Relaxed structures from a DFT study of one W atom on free-standing monolayer h-BN with a single B vacancy, at 2% biaxial tension

They can include metastable forms and reference structures, such as a clean host or a free molecule. Learned potentials proposed many of the starting structures, and made any amorphous part.

A slab (B35N36W, net moment 1 μB), relaxed in r2SCAN+rVV10:
72
Lattice="15.2964 0 0 -7.6482 13.247 0 0 0 14" pbc="T T F"
B 5.125 0.001 6.324
B 7.647 0.002 6.3
B 10.169 0.001 6.323
N 5.105 1.474 6.347
N 7.647 1.474 6.313
N 10.189 1.474 6.346
B 6.375 2.211 6.327
B 8.919 2.211 6.327
N 3.828 3.685 6.347
N 6.374 3.681 6.329
N 8.919 3.681 6.329
N 11.465 3.685 6.346
B -0.001 4.443 6.333
B 2.562 4.439 6.324
B 5.102 4.417 6.327
B 7.647 4.416 6.327
B 10.192 4.417 6.327
B 12.731 4.439 6.323
N -2.555 5.9 6.295
N -0.001 5.904 6.293
N 2.553 5.9 6.295
N 5.099 5.887 6.313
N 7.647 5.885 6.329
N 10.195 5.887 6.313
B -1.278 6.631 6.288
B 1.275 6.631 6.288
B 3.825 6.623 6.3
B 6.373 6.62 6.327
B 8.92 6.62 6.327
B 11.469 6.623 6.3
N -3.817 8.085 6.295
N -1.273 8.097 6.281
N 1.271 8.097 6.281
N 3.814 8.085 6.295
N 6.37 8.088 6.346
N 8.923 8.088 6.347
B -2.545 8.826 6.288
B -0.001 8.832 6.28
B 2.542 8.826 6.288
B 5.085 8.808 6.323
B 10.209 8.808 6.324
N -2.536 10.295 6.293
N -0.001 10.301 6.281
N 2.534 10.295 6.293
B -3.802 11.026 6.334
B -1.268 11.037 6.288
B 1.266 11.037 6.287
B 3.799 11.026 6.333
N -1.263 12.509 6.295
N 1.26 12.509 6.294
B 3.829 2.212 6.395
B 11.464 2.212 6.395
N -1.293 3.727 6.352
N 1.29 3.727 6.352
B 7.647 8.824 6.395
N -5.068 10.265 6.352
N 5.065 10.265 6.351
N -3.776 12.502 6.352
N 3.773 12.502 6.351
N 2.555 1.476 6.508
N 12.738 1.476 6.508
B -1.297 2.28 6.527
B 1.294 2.28 6.527
N 7.647 10.295 6.508
B -6.323 10.985 6.527
B 6.32 10.985 6.526
B -5.027 13.229 6.527
B 5.024 13.229 6.526
N -0.001 1.68 6.762
N -6.195 12.407 6.763
N 6.192 12.407 6.762
W -0.002 0 7.72
